Relaxed structures: amorphous SiO2/HfO2 with an oxide layer of 75% In and 25% Zr

Each slab has the added oxide between SiO2 below and HfO2 above. Learned potentials melted, quenched and relaxed it. DFT then relaxed only its middle, for up to 12 steps.

A slab (Hf24In6O109Si24Zr2), relaxed in r2SCAN:
165
Lattice="10.5 0 0 0 10.5 0 0 0 29" pbc="T T F"
O 0.076 7.246 5.072
O 2.615 6.814 5.248
O 7.717 6.801 5.601
O 5.443 2.107 5.739
O 3.907 4.44 5.653
O 1.752 9.341 5.714
O 6.523 4.466 5.79
Si 1.427 7.761 5.824
O 3.986 0.092 5.898
O 5.176 6.732 5.89
Si 9.23 7.217 6.001
Si 3.738 6.014 6.081
O 6.92 10.473 6.084
Si 5.208 3.607 6.216
O 9.103 8.836 6.187
Si 5.449 0.635 6.418
Si 6.545 5.991 6.357
Si 2.524 10.424 6.646
O 1.488 1.186 6.872
Si 8.323 10.082 6.855
O 9.539 5.99 7.045
O 9.348 0.839 7.057
O 10.342 3.313 7.086
O 1.266 7.563 7.44
Si 0.108 1.765 7.566
O 3.376 6.123 7.666
O 5.057 3.62 7.832
Si 10.142 4.735 7.866
O 5.37 0.556 8.037
O 6.45 5.825 8.008
O 2.964 9.984 8.165
O 7.96 9.428 8.281
Si 2.001 6.512 8.437
O 1.083 5.178 8.477
Si 5.653 4.68 8.895
Si 4.172 0.146 9.043
O 9.143 4.278 9.091
O 0.441 1.693 9.195
O 9.117 7.385 9.639
Si 8.797 9.004 9.584
O 4.683 5.593 9.823
O 10.427 9.308 9.84
O 3.808 1.53 9.885
O 6.65 3.96 9.907
O 1.6 7.176 9.877
O 8.101 1.904 10.114
Si 8.19 3.565 10.199
Si 0.125 7.724 10.32
O 4.298 9.787 10.445
Si 0.812 1.527 10.789
O 8.057 9.807 10.789
Si 3.595 0.581 11.224
O 1.98 0.5 11.324
Si 8.45 0.81 11.26
Si 4.356 5.558 11.391
O 1.199 2.975 11.454
O 3.534 4.16 11.524
O 10.023 0.988 11.592
O 8.609 3.918 11.704
O 10.328 7.328 11.848
O 3.348 6.757 11.862
Si 2.24 3.762 12.396
O 5.562 5.643 12.438
O 4.332 0.934 12.607
O 7.761 1.032 12.728
O 1.646 5.137 13.043
Si 2.479 6.555 13.207
In 7.71 3.156 13.331
Si 10.407 7.774 13.41
O 5.576 3.157 13.512
O 2.87 2.83 13.592
O 1.55 7.823 13.559
O 9.657 9.194 13.57
Si 4.348 2.128 13.728
Hf 5.467 5.286 14.387
Hf 8.577 0.065 14.473
O 3.464 6.398 14.508
O 9.914 6.763 14.554
O 7.415 4.737 14.657
O 8.748 2.081 14.919
O 4.492 1.505 15.238
O 6.194 6.955 15.31
O 6.878 10.187 15.36
O 4.439 4.264 15.739
In 8.489 6.053 15.806
In 1.528 0.095 16.136
O 9.869 10.406 16.082
O 1.917 1.985 16.196
O 1.482 8.584 16.206
In 2.454 6.701 16.363
Hf 5.899 0.93 16.577
O 6.675 2.915 16.805
O 8.323 8.033 16.83
Zr 8.828 2.547 16.89
Hf 3.316 3.204 16.851
O 9.541 4.503 16.904
Zr 6.174 7.872 16.997
O 1.986 4.71 17.051
O 5.066 9.66 17.333
O 4.29 6.841 17.442
Hf 10.161 8.677 17.364
O 7.694 0.827 17.759
O 7.17 5.979 17.764
O 0.665 6.76 17.761
O 4.343 1.591 18.002
O 10.459 2.459 18.154
O 0.906 10.158 18.259
Hf 6.44 4.144 18.441
Hf 0.477 4.517 18.385
O 4.359 4.212 18.597
O 8.197 3.242 18.901
O 5.793 8.014 19.226
O 2.09 2.969 19.289
O 9.626 8.267 19.321
Hf 4.488 9.61 19.267
Hf 4.285 6.376 19.417
Hf 0.884 1.22 19.468
O 3.086 8.194 19.534
In 8.088 6.813 19.553
Hf 7.668 1.457 19.663
In 1.097 7.41 19.748
Hf 4.023 2.414 19.8
O 6.018 2.76 19.922
O 9.829 5.477 19.916
O 2.477 5.662 20.043
O 6.013 0.184 20.099
O 2.882 0.495 20.056
O 9.542 0.663 20.127
O 6.129 5.543 20.084
O 0.865 1.569 21.734
O 4.356 1.569 21.733
O 7.862 1.564 21.731
O 0.868 6.816 21.715
O 4.352 6.817 21.716
O 7.862 6.811 21.712
O 0.864 4.287 21.926
O 4.364 4.288 21.927
O 7.863 4.282 21.917
O 0.866 9.541 21.916
O 4.362 9.541 21.916
O 7.864 9.537 21.91
Hf 2.614 0.16 22.214
Hf 6.114 0.154 22.209
Hf 9.615 0.154 22.209
Hf 2.613 5.404 22.205
Hf 6.114 5.398 22.2
Hf 9.614 5.398 22.2
Hf 0.863 2.817 23.321
Hf 4.363 2.818 23.32
Hf 7.863 2.815 23.317
Hf 0.866 8.064 23.301
Hf 4.362 8.066 23.302
Hf 7.864 8.063 23.296
O 2.613 1.522 23.696
O 6.114 1.519 23.686
O 9.613 1.517 23.689
O 2.614 3.966 23.739
O 6.117 3.964 23.739
O 9.61 3.962 23.738
O 2.612 6.771 23.68
O 6.112 6.77 23.667
O 9.615 6.767 23.668
O 2.614 9.214 23.733
O 6.116 9.21 23.728
O 9.612 9.207 23.726

A slab (Hf24In6O109Si24Zr2), relaxed in r2SCAN:
165
Lattice="10.5 0 0 0 10.5 0 0 0 29" pbc="T T F"
O 3.287 2.171 5.247
O 3.533 9.895 5.192
O 1.272 0.677 5.28
O 3.229 7.18 5.541
O 9.991 2.781 5.635
Si 2.821 0.724 5.795
O 2.45 4.68 5.758
O 5.011 3.895 5.935
O 9.232 0.253 5.984
Si 0.002 1.269 6.042
O 7.404 2.807 6.091
Si 3.462 3.5 6.154
Si 3.416 8.642 6.222
Si 2.376 6.126 6.452
Si 8.826 3.444 6.562
O 0.836 6.633 6.614
O 8.62 5.064 6.661
Si 6.089 3.212 6.939
O 1.993 8.897 7.018
O 7.237 9.408 7.109
O 4.726 8.61 7.155
Si 8.752 9.887 7.283
O 3.221 0.674 7.401
O 6.768 6.92 7.355
Si 0.744 7.982 7.545
O 9.786 8.64 7.456
O 0.48 1.343 7.601
O 5.498 1.942 7.761
O 3.233 3.182 7.754
Si 7.53 5.58 7.777
Si 6.188 8.374 7.773
O 6.457 4.384 7.99
O 3.021 6.167 7.967
O 9.069 2.975 8.104
Si 3.953 1.817 8.303
O 8.807 0.345 8.602
Si 9.789 1.639 8.661
O 1.159 7.589 9.087
O 8.131 5.739 9.289
Si 2.521 6.742 9.399
O 6.082 8.568 9.364
O 3.832 1.666 9.906
O 10.468 1.885 10.056
O 3.709 7.603 10.072
O 2.214 5.491 10.362
Si 5.261 7.765 10.509
Si 7.34 5.472 10.686
O 5.97 6.332 10.706
O 6.848 3.953 10.985
Si 3.559 2.046 11.472
O 2.255 3.105 11.517
Si 1.858 4.71 11.701
O 0.199 4.587 11.845
In 0.073 2.27 11.92
O 8.34 5.796 11.896
O 5.342 8.587 11.869
O 4.881 2.703 12.146
O 2.998 0.811 12.332
O 9.415 0.334 12.386
Si 6.335 3.397 12.423
O 10.487 7.193 12.378
Si 9.763 5.799 12.629
O 7.519 2.316 12.831
O 6.78 10.373 13.045
O 2.469 5.222 13.061
Si 8.043 0.815 13.216
In 10.491 9.041 13.25
O 2.075 8.669 13.27
Si 6.084 8.917 13.271
O 6.212 4.609 13.519
O 7.196 7.872 13.72
O 10.498 2.625 13.869
Hf 3.058 10.346 14.11
O 9.713 5.359 14.19
In 2.543 6.887 14.22
O 4.784 9.147 14.259
O 0.879 0.28 14.691
O 8.67 0.823 14.726
O 4.633 6.546 14.836
Si 10.189 1.389 14.931
Si 5.706 5.285 14.949
O 4.194 1.141 15.039
O 9.963 8.463 15.184
Zr 0.471 4.234 15.42
In 8.137 7.592 15.562
O 2.046 2.942 15.721
O 5.005 4.071 15.694
O 1.657 5.824 15.801
O 2.75 8.961 15.783
O 6.877 5.863 15.986
O 10.153 2.28 16.264
Hf 4.581 8.226 16.256
Zr 3.953 2.564 16.356
O 6.57 8.751 16.378
In 0.839 9.117 16.651
O 0.289 4.316 17.464
O 3.618 6.884 17.546
O 3 1.091 17.616
Hf 1.252 2.164 17.645
O 0.469 0.289 17.74
O 8.508 7.425 17.766
O 8.27 0.369 17.914
O 0.769 7.5 17.89
O 2.786 3.865 17.957
O 8.084 3.983 18.035
Hf 1.782 5.771 18.003
O 4.694 9.227 17.995
O 5.159 2.646 18.128
Hf 7.178 5.814 18.243
Hf 6.903 9.344 18.331
In 7.122 2.09 18.364
O 5.525 5.208 19.083
O 6.236 7.554 19.09
O 5.983 0.424 19.248
Hf 4.008 0.372 19.304
O 0.277 2.301 19.374
Hf 9.619 4.013 19.446
Hf 4.284 7.449 19.41
Hf 9.707 0.337 19.455
Hf 4.108 3.892 19.456
Hf 9.836 7.523 19.47
O 0.371 5.664 19.578
O 3.042 5.749 19.839
O 0.262 9.213 19.802
O 8.339 5.74 19.917
O 8.272 9.165 19.906
O 3.191 2.126 20.011
O 8.359 2.214 20.009
O 3.212 9.121 19.963
O 4.26 0.429 21.587
O 9.512 0.419 21.601
O 4.261 3.926 21.587
O 9.514 3.921 21.603
O 4.262 7.428 21.583
O 9.513 7.423 21.604
O 1.733 0.423 21.782
O 6.986 0.432 21.794
O 1.736 3.926 21.785
O 6.987 3.929 21.792
O 1.733 7.426 21.781
O 6.99 7.431 21.792
Hf 2.853 2.176 22.068
Hf 8.104 2.179 22.088
Hf 2.852 5.678 22.068
Hf 8.104 5.679 22.088
Hf 2.852 9.176 22.066
Hf 8.104 9.182 22.086
Hf 0.271 0.422 23.181
Hf 5.512 0.431 23.175
Hf 0.273 3.923 23.183
Hf 5.514 3.93 23.175
Hf 0.272 7.424 23.182
Hf 5.514 7.431 23.172
O 4.223 2.183 23.544
O 4.221 5.683 23.542
O 4.221 9.18 23.54
O 1.423 2.172 23.6
O 6.664 2.182 23.61
O 9.481 2.173 23.556
O 1.419 5.677 23.6
O 6.661 5.681 23.605
O 9.476 5.671 23.561
O 1.421 9.171 23.6
O 6.661 9.182 23.606
O 9.477 9.179 23.56

A slab (Hf24In6O109Si24Zr2), relaxed in r2SCAN:
165
Lattice="10.5 0 0 0 10.5 0 0 0 29" pbc="T T F"
O 6.418 1.572 5.266
O 6.151 4.342 5.292
O 4.098 6.416 5.268
O 1.29 6.825 5.312
O 8.534 3.008 5.439
O 9.166 7.465 5.412
O 7.341 9.453 5.573
O 0.769 2.7 5.838
Si 6.956 3.012 5.836
O 6.619 6.899 5.844
O 4.811 10.078 5.832
O 10.021 4.987 5.901
Si 5.498 5.743 5.9
Si 6.309 0.128 6.026
Si 10.364 6.546 6.042
Si 2.75 7.057 6.007
Si 7.791 7.989 6.126
Si 9.867 3.431 6.247
O 2.774 8.665 6.237
O 2.642 0.963 6.296
Si 3.431 10.082 6.66
Si 2.055 2.389 6.795
O 3.116 3.634 6.815
O 5.06 5.32 7.406
O 2.64 6.227 7.4
O 6.863 2.955 7.469
O 6.517 0.387 7.611
O 10.346 6.828 7.653
O 8.091 8.083 7.734
O 9.66 3.035 7.822
Si 3.524 4.917 7.759
O 3.594 10.123 8.267
O 1.585 2.335 8.353
Si 6.589 1.735 8.496
Si 9.029 7.041 8.573
O 8.13 5.674 8.747
Si 0.159 2.704 9.044
O 3.404 4.542 9.336
O 5.253 1.824 9.376
O 7.794 1.542 9.531
Si 3.201 9.693 9.774
O 9.521 7.785 9.905
O 10.464 3.967 10.033
O 1.635 9.452 9.98
O 10.272 1.466 10.066
O 6.109 6.751 10.121
O 4.051 8.363 10.149
Si 7.284 5.641 10.167
O 6.656 4.226 10.463
O 3.643 0.398 10.791
Si 8.755 1.497 10.798
Si 4.802 1.501 10.894
Si 3.449 4.239 10.918
Si 5.451 8.017 10.868
O 6.477 9.223 10.923
O 0.562 6.094 11.283
Si 9.718 6.988 11.299
O 4.363 2.994 11.416
O 8.357 6.088 11.393
In 0.378 9.994 11.399
O 8.871 0.046 11.541
O 2.008 3.84 11.5
Si 0.547 4.486 11.453
O 3.942 5.506 11.764
O 8.524 2.586 11.905
O 5.909 1.2 12.064
In 6.727 3.462 12.324
O 10.074 8.193 12.307
O 5.135 7.658 12.472
In 7.223 9.864 12.666
O 10.302 4.21 12.847
Si 4.682 6.174 13.017
O 6.066 5.372 13.361
O 0.777 10.373 13.423
O 3.243 1.248 13.465
O 6.467 2.736 14.218
Si 2.083 0.443 14.304
Zr 5.041 1.308 14.308
Si 10.146 4.867 14.325
O 9.204 6.232 14.281
O 3.758 6.478 14.312
In 10.321 8.493 14.326
O 8.299 9.007 14.294
O 5.772 9.897 14.323
O 2.731 9.555 14.809
O 1.108 5.21 14.881
In 7.27 6.033 15.006
In 4.361 8.411 15.005
O 9.33 3.858 15.285
O 1.604 1.459 15.469
O 7.621 0.846 15.716
O 6.269 7.612 15.87
Zr 7.759 2.78 15.994
O 0.57 7.812 16.026
Hf 7.331 9.466 16.029
O 4.486 1.663 16.134
O 6.631 4.516 16.223
Hf 2.343 5.999 16.216
O 3.457 4.425 16.658
O 3.564 7.517 16.788
Hf 2.58 2.273 17.031
O 5.603 9.686 17.234
O 8.691 9.057 17.474
O 6.485 2.404 17.685
O 8.932 2.819 17.721
Hf 5.325 4.142 17.761
O 1.021 5.943 17.785
O 2.911 0.423 17.871
O 8.813 6.021 17.856
Hf 10.3 7.658 17.895
O 1.171 3.111 18.039
Hf 5.094 7.863 18.102
Hf 10.193 4.337 18.15
Hf 5.026 0.968 18.252
O 5.654 6.011 18.397
O 4.082 2.777 18.531
O 0.935 8.909 18.837
O 6.79 0.587 19.319
Hf 7.873 2.397 19.414
O 6.739 8.029 19.351
O 6.744 4.162 19.478
Hf 7.576 6.098 19.47
Hf 8.166 9.58 19.494
Hf 2.595 9.709 19.486
O 3.834 8.168 19.573
O 9.217 7.725 19.85
O 9.228 0.783 19.902
O 9.342 4.253 19.904
O 4.167 0.501 19.987
O 2.793 2.521 21.553
O 8.043 2.521 21.556
O 2.793 6.023 21.554
O 8.043 6.022 21.556
O 2.794 9.521 21.553
O 8.043 9.519 21.555
O 0.07 2.518 21.756
O 5.322 2.52 21.752
O 0.071 6.018 21.754
O 5.322 6.019 21.75
O 0.071 9.518 21.753
O 5.321 9.52 21.75
Hf 4.21 0.771 22.038
Hf 9.46 0.766 22.041
Hf 4.21 4.271 22.037
Hf 9.459 4.267 22.042
Hf 4.209 7.77 22.036
Hf 9.459 7.767 22.041
Hf 1.546 2.517 23.141
Hf 6.795 2.519 23.141
Hf 1.546 6.017 23.141
Hf 6.796 6.019 23.141
Hf 1.547 9.516 23.14
Hf 6.794 9.519 23.14
O 2.843 0.769 23.51
O 8.092 0.768 23.513
O 2.841 4.269 23.509
O 8.091 4.271 23.515
O 2.843 7.77 23.512
O 8.092 7.77 23.515
O 0.401 0.766 23.566
O 5.65 0.77 23.563
O 0.401 4.268 23.569
O 5.65 4.271 23.564
O 0.402 7.767 23.566
O 5.651 7.77 23.562

A slab (Hf24In6O109Si24Zr2), relaxed in r2SCAN:
165
Lattice="10.5 0 0 0 10.5 0 0 0 29" pbc="T T F"
O 2.559 4.74 5.231
O 4.433 6.752 5.244
O 5.259 4.156 5.3
O 10.474 4.151 5.567
Si 4.066 5.213 5.678
O 2.59 8.597 5.677
O 5.133 9.379 5.74
O 5.955 1.586 5.785
O 7.864 3.404 5.978
O 10.284 9.016 5.955
Si 4.122 8.143 6.083
Si 6.244 3.152 6.165
Si 1.242 4.993 6.182
O 0.971 6.608 6.213
O 7.634 10.082 6.242
Si 6.064 0.06 6.399
Si 1.165 8.214 6.385
Si 9.262 3.897 6.642
Si 8.955 9.348 6.881
O 3.843 5.244 7.277
O 9.126 5.378 7.284
O 8.441 7.936 7.455
O 5.896 3.523 7.71
O 1.379 4.453 7.734
O 4.256 7.725 7.682
O 5.434 0.229 7.898
O 9.848 2.943 7.857
O 1.408 8.662 7.918
O 6.817 6.023 8.058
Si 8.358 6.497 8.134
O 9.446 10.3 8.095
Si 3.867 6.323 8.471
Si 0.545 3.571 8.831
Si 6.134 4.733 8.772
O 3.397 9.629 9.136
Si 4.598 0.141 9.253
Si 2.251 8.547 9.279
O 1.755 2.742 9.431
O 2.714 6.964 9.426
O 4.877 5.505 9.465
Si 9.226 0.306 9.64
O 7.82 1.206 9.716
O 3.977 1.584 9.657
O 8.619 6.37 9.708
O 7.013 3.87 9.947
O 10.382 4.393 10.054
O 10.292 1.263 10.354
O 5.583 10.063 10.411
Si 2.934 2.506 10.49
O 9.269 9.35 10.463
O 1.429 9.114 10.563
Si 7.232 2.406 10.662
Si 9.755 5.745 10.657
O 0.283 6.967 10.691
Si 0.024 8.517 11.085
O 3.572 3.821 11.185
O 5.834 1.958 11.357
O 2.202 1.72 11.734
Si 5.569 0.384 11.796
O 8.198 2.325 12.06
O 9.239 5.439 12.132
In 0.176 1.874 12.289
O 4.223 0.1 12.585
O 6.831 0.076 12.743
O 10.367 8.452 12.696
O 9.357 0.25 13.116
In 3.983 4.307 13.102
Si 7.952 1.122 13.191
Hf 3.088 1.345 13.581
O 10.254 3.448 13.615
Si 9.538 4.92 13.63
Si 9.52 9.235 13.822
O 1.191 0.866 14.083
O 4.765 2.553 14.052
O 2.339 3.363 14.098
O 8.096 8.682 14.252
O 8.119 5.08 14.371
O 4.67 5.725 14.377
O 0.234 5.729 14.487
O 7.894 1.578 14.699
O 10.432 9.155 15.175
O 3.428 0.733 15.534
Zr 1.082 3.895 15.652
In 0.89 7.306 15.726
Hf 1.292 0.162 15.986
Zr 4.407 2.428 16.046
Si 4.48 5.591 15.978
O 2.259 8.802 15.977
O 5.376 8.714 16.057
In 7.351 8.893 16.13
O 9.628 3.498 16.243
O 3.57 4.246 16.256
In 7.997 5.295 16.334
Hf 8.559 1.85 16.544
O 1.719 2.259 16.687
O 6.364 2.295 16.713
O 3.615 6.689 16.75
O 5.889 5.371 16.867
O 10.036 0.619 16.991
O 1.081 5.658 16.996
O 8.463 7.291 17.034
Hf 3.892 8.632 17.25
O 7.593 0.052 17.459
O 2.047 10.487 17.93
O 4.166 2.298 18.173
O 8.74 5.033 18.262
O 5.004 10.231 18.412
Hf 6.055 1.603 18.559
Hf 2.285 1.962 18.719
O 8.373 2.158 18.687
O 5.063 7.629 18.796
O 2.265 7.897 18.861
O 1.545 3.751 19.003
Hf 1.718 5.725 18.997
Hf 8.842 7.079 19.034
O 10.114 8.789 19.002
In 5.323 5.51 19.068
Hf 8.857 10.432 19.144
O 6.285 3.535 19.368
O 7.643 8.655 19.442
Hf 1.504 9.545 19.599
Hf 8.182 3.909 19.715
Hf 5.765 9.12 19.806
O 3.482 5.673 19.946
O 0.082 0.689 19.969
O 7.216 5.962 20.012
O 10.463 6.167 19.959
O 6.955 0.518 20.071
O 3.051 0.64 20.099
O 1.709 4.635 21.669
O 5.211 4.635 21.669
O 8.712 4.635 21.668
O 1.711 9.884 21.671
O 5.209 9.884 21.671
O 8.713 9.884 21.671
O 1.711 1.909 21.863
O 5.211 1.91 21.865
O 8.708 1.91 21.863
O 1.71 7.161 21.861
O 5.211 7.161 21.864
O 8.71 7.16 21.863
Hf 3.46 0.795 22.154
Hf 6.959 0.795 22.154
Hf 10.459 0.795 22.152
Hf 3.46 6.046 22.151
Hf 6.96 6.046 22.152
Hf 10.459 6.045 22.151
Hf 1.711 3.381 23.252
Hf 5.211 3.381 23.252
Hf 8.71 3.382 23.252
Hf 1.711 8.631 23.253
Hf 5.211 8.631 23.254
Hf 8.712 8.631 23.254
O 3.459 4.675 23.625
O 6.962 4.675 23.625
O 10.459 4.675 23.625
O 3.46 9.925 23.629
O 6.96 9.924 23.628
O 10.461 9.925 23.628
O 3.46 2.234 23.678
O 6.96 2.233 23.681
O 10.46 2.234 23.675
O 3.459 7.483 23.677
O 6.961 7.483 23.679
O 10.461 7.483 23.677

A slab (Hf24In6O109Si24Zr2), relaxed in r2SCAN:
165
Lattice="10.5 0 0 0 10.5 0 0 0 29" pbc="T T F"
O 8.712 0.802 5.276
O 3.571 0.845 5.443
O 0.924 1.578 5.39
O 3.072 6.178 5.431
O 9.361 3.34 5.518
O 2.744 3.464 5.531
O 8.337 8.736 5.717
O 6.132 10.405 5.674
O 0.664 5.128 5.839
Si 9.87 1.815 5.855
O 8.807 6.131 5.927
O 4.128 8.732 5.901
Si 2.43 1.911 5.96
Si 7.721 10.218 6.019
Si 2.249 4.91 6.08
Si 4.583 10.281 6.201
Si 9.651 4.77 6.261
Si 3.612 7.319 6.488
Si 8.448 7.494 6.757
O 4.711 6.505 7.366
O 9.931 1.533 7.459
O 7.008 7.413 7.451
O 2.352 7.602 7.497
O 2.51 1.845 7.587
O 7.852 10.403 7.632
O 2.392 4.998 7.705
O 4.439 0.126 7.803
O 9.295 4.494 7.834
O 9.434 7.773 8.035
O 7.606 2.42 8.128
O 6.715 4.896 8.216
Si 6.062 6.389 8.226
Si 8.604 1.15 8.313
Si 2.115 6.365 8.536
Si 3.667 1.329 8.605
Si 7.96 3.932 8.586
O 4.771 2.489 8.981
O 0.711 6.496 9.281
Si 9.984 7.503 9.538
O 3.186 6.324 9.754
O 5.893 6.849 9.76
O 3.006 0.652 9.852
O 8.972 1.066 9.879
O 8.434 3.713 10.154
O 8.824 6.785 10.348
O 0.059 8.793 10.493
Si 4.444 2.783 10.602
Si 9.282 2.446 10.716
O 0.395 2.692 10.663
O 4.503 8.936 10.674
O 4.585 4.363 10.86
Si 5.387 7.68 11.036
Si 3.459 5.532 11.127
O 5.457 1.778 11.401
O 3.011 2.482 11.446
In 3.567 10.398 11.611
O 1.351 0.432 11.799
Si 1.454 2.145 11.761
O 2.134 5.062 11.832
Si 0.401 9.556 11.889
O 4.384 6.644 11.977
O 6.544 7.925 12.117
O 8.882 2.119 12.238
In 8.367 6.967 12.265
O 9.525 9.991 12.668
O 1.405 8.651 12.831
O 7.072 0.432 13.039
Si 5.77 1.415 12.983
Si 8.636 0.821 13.169
O 1.042 2.653 13.216
O 4.467 0.47 13.406
In 1.004 4.994 13.504
O 9.987 6.586 13.487
O 5.97 2.75 13.808
O 7.367 5.97 13.796
In 5.432 6.622 13.868
Si 1.73 8.027 14.328
O 2.249 6.487 14.375
O 9.857 4.266 14.621
O 9.093 1.164 14.669
O 4.823 5.012 14.932
O 5.698 8.424 14.858
O 2.902 8.832 15.108
Hf 8.839 5.914 15.174
Hf 0.401 2.552 15.266
O 1.871 3.844 15.432
O 0.554 8.231 15.443
O 8.334 8.39 15.519
In 4.504 10.138 15.502
O 0.936 0.69 15.555
Zr 5.878 3.353 15.746
Hf 9.864 9.973 15.864
O 7.671 4.346 15.967
O 5.55 1.335 16.085
In 3.145 5.237 16.134
Si 6.801 8.316 16.087
O 6.634 6.852 16.785
O 4.306 3.649 17.085
O 9.444 5.852 17.105
O 6.221 9.466 17.07
O 8.619 0.254 17.215
Hf 1.972 8.465 17.209
O 10.301 2.983 17.33
O 3.616 6.861 17.349
O 3.401 10.024 17.332
O 0.327 9.57 17.607
O 6.88 2.848 17.785
Hf 8.524 4.052 17.769
Hf 6.737 0.808 17.893
O 1.233 6.765 18.182
Hf 6.542 6.867 18.809
O 8.154 8.037 18.837
O 2.593 1.811 19.001
Hf 0.914 2.995 19.043
Hf 4.232 3.265 19.006
Hf 9.772 6.643 19.017
O 2.542 4.421 19.077
O 7.878 5.366 19.092
Hf 9.361 10.063 19.137
O 2.585 8.591 19.25
Hf 3.393 10.465 19.247
O 5.062 1.216 19.331
Zr 3.109 6.554 19.286
O 7.701 0.587 19.52
O 5.095 5.067 19.52
O 0.041 1.249 19.631
O 10.405 4.689 19.577
O 5.162 8.041 19.631
O 10.437 8.383 19.778
O 3.95 3.043 21.264
O 9.205 3.061 21.263
O 3.956 6.532 21.27
O 9.208 6.561 21.262
O 9.202 10.05 21.271
O 3.949 10.056 21.273
O 1.227 3.054 21.465
O 6.479 3.052 21.451
O 6.481 6.549 21.453
O 1.235 6.555 21.462
O 1.228 10.052 21.478
O 6.474 10.053 21.467
Hf 0.115 4.807 21.749
Hf 5.359 4.799 21.747
Hf 0.116 1.304 21.756
Hf 5.358 1.304 21.753
Hf 0.115 8.302 21.76
Hf 5.366 8.298 21.751
Hf 7.943 3.056 22.844
Hf 7.949 6.552 22.844
Hf 2.699 3.05 22.852
Hf 2.698 6.546 22.854
Hf 2.7 10.05 22.861
Hf 7.946 10.054 22.852
O 3.989 1.303 23.23
O 9.235 1.311 23.218
O 3.988 4.79 23.224
O 9.236 4.811 23.214
O 3.99 8.294 23.218
O 9.238 8.303 23.227
O 1.548 1.305 23.286
O 6.796 1.309 23.276
O 1.546 4.805 23.282
O 6.794 4.803 23.273
O 1.55 8.297 23.291
O 6.8 8.3 23.275

A slab (Hf24In6O109Si24Zr2), relaxed in r2SCAN:
165
Lattice="10.5 0 0 0 10.5 0 0 0 29" pbc="T T F"
O 4.519 5.859 5.16
O 6.736 7.377 5.299
O 4.384 8.617 5.262
O 4.951 3.143 5.495
O 8.844 5.83 5.638
O 5.227 0.574 5.697
Si 5.155 7.275 5.683
O 8.979 3.137 5.837
O 2.621 10.382 5.949
O 0.638 4.596 6.094
Si 4.517 4.554 6.152
Si 8.043 7.101 6.234
Si 4.161 9.939 6.169
O 8.569 0.456 6.343
O 9.036 8.365 6.296
O 1.422 2.11 6.404
Si 9.541 4.578 6.353
Si 5.426 1.963 6.512
O 3.075 4.313 6.845
Si 8.461 1.982 6.859
Si 1.598 0.597 6.985
Si 1.624 3.633 6.959
O 6.899 2.22 7.078
Si 9.264 9.726 7.133
O 0.322 10.137 7.178
O 5.689 4.797 7.258
O 5.017 7.252 7.31
O 7.51 6.721 7.732
O 4.37 9.854 7.808
O 4.508 1.939 7.866
O 9.303 4.631 7.987
Si 6.006 6.187 8.031
O 9.339 2.092 8.24
O 2.257 0.732 8.463
O 1.1 3.578 8.512
Si 3.866 0.668 8.649
O 8.564 9.489 8.6
Si 10.008 3.449 8.872
O 6.1 5.816 9.598
O 4.14 0.776 10.215
O 3.912 6.729 10.232
Si 8.406 9.665 10.193
O 1.33 7.706 10.381
O 9.824 3.156 10.485
O 8.679 0.687 10.689
O 9.405 8.55 10.741
O 9.982 5.863 10.787
O 6.941 9.327 10.844
Si 5.241 6.066 10.931
Si 2.728 7.39 11.111
Si 10.418 7.37 11.118
O 0.677 0.836 11.211
Si 9.832 1.653 11.256
In 2.615 1.377 11.371
O 3.244 8.85 11.657
O 5.943 7.161 11.908
O 5.149 4.806 11.958
O 2.051 3.12 12.2
Si 6.584 8.586 12.238
O 2.524 6.327 12.262
In 9.838 4.643 12.404
O 9.412 2.313 12.755
O 10.443 7.535 12.78
O 3.621 0.551 13.095
Si 3.744 9.423 13.056
O 7.872 8.463 13.212
O 5.409 9.31 13.173
O 7.205 1.045 13.287
O 8.512 5.874 13.406
Si 9.037 7.371 13.636
Si 1.861 3.435 13.768
O 0.78 4.687 13.874
Si 8.501 1.617 14.004
Hf 5.137 4.693 13.953
In 5.4 0.889 14.194
In 2.36 6.297 14.212
O 3.213 4.219 14.316
O 2.994 8.761 14.312
O 1.45 2.198 14.676
O 9.354 0.432 14.794
O 5.509 2.864 14.788
O 4.474 6.401 14.808
O 9.423 7.875 15.149
O 8.358 2.729 15.184
O 6.624 5.089 15.402
O 1.657 7.226 15.822
O 4.048 0.125 16.035
In 8.212 9.567 16.025
O 6.559 0.455 16.069
In 0.127 1.669 16.094
O 6.814 8.086 16.254
Hf 2.671 9.048 16.313
Zr 6.729 3.331 16.402
O 9.663 5.259 16.471
Zr 5.633 6.631 16.503
Hf 10.431 6.992 16.737
O 1.151 10.417 16.756
Si 5.256 0.474 17.062
O 4.115 8.002 17.288
O 5.187 4.6 17.397
O 5.335 2.026 17.627
O 9.034 0.49 17.685
O 9.166 8.354 17.749
O 0.684 2.847 17.771
O 8.175 3.111 18
O 1.421 8.35 17.985
Hf 9.768 4.449 18.278
Hf 0.051 9.861 18.424
O 0.668 5.945 18.539
O 5.139 10.169 18.455
O 6.015 6.647 18.727
O 8.543 5.747 19.192
Hf 4.896 4.917 19.286
Hf 4.824 8.259 19.27
O 3.095 1.098 19.426
Hf 8.631 1.771 19.468
Hf 1.614 2.32 19.544
O 3.504 6.399 19.494
Hf 8.278 7.59 19.52
Hf 1.741 7.238 19.636
O 0.051 0.856 19.74
Hf 5.081 1.648 19.68
O 6.93 0.968 19.87
O 3.271 3.649 19.957
O 6.185 3.558 19.997
O 10.164 8.516 20.027
O 10.118 3.416 20.067
O 6.693 8.713 20.054
O 3.061 8.832 20.063
O 1.418 2.296 21.68
O 4.91 2.294 21.681
O 8.405 2.294 21.682
O 4.908 7.547 21.659
O 8.406 7.549 21.656
O 1.414 7.552 21.655
O 1.415 4.822 21.865
O 4.91 4.82 21.875
O 8.411 4.819 21.87
O 1.417 10.079 21.853
O 4.92 10.077 21.856
O 8.415 10.077 21.854
Hf 3.166 8.96 22.135
Hf 6.665 8.959 22.137
Hf 10.165 8.962 22.133
Hf 3.162 3.704 22.167
Hf 6.66 3.706 22.168
Hf 10.163 3.708 22.163
Hf 1.414 6.3 23.244
Hf 8.412 6.3 23.246
Hf 1.418 1.038 23.257
Hf 4.917 1.038 23.26
Hf 8.415 1.038 23.259
Hf 4.91 6.3 23.251
O 3.164 2.332 23.642
O 6.66 2.334 23.643
O 10.164 2.333 23.632
O 3.16 7.592 23.612
O 6.66 7.593 23.614
O 10.162 7.592 23.605
O 3.159 5.15 23.687
O 6.662 5.153 23.686
O 10.164 5.153 23.68
O 3.168 10.388 23.671
O 6.669 10.389 23.677
O 10.166 10.39 23.671
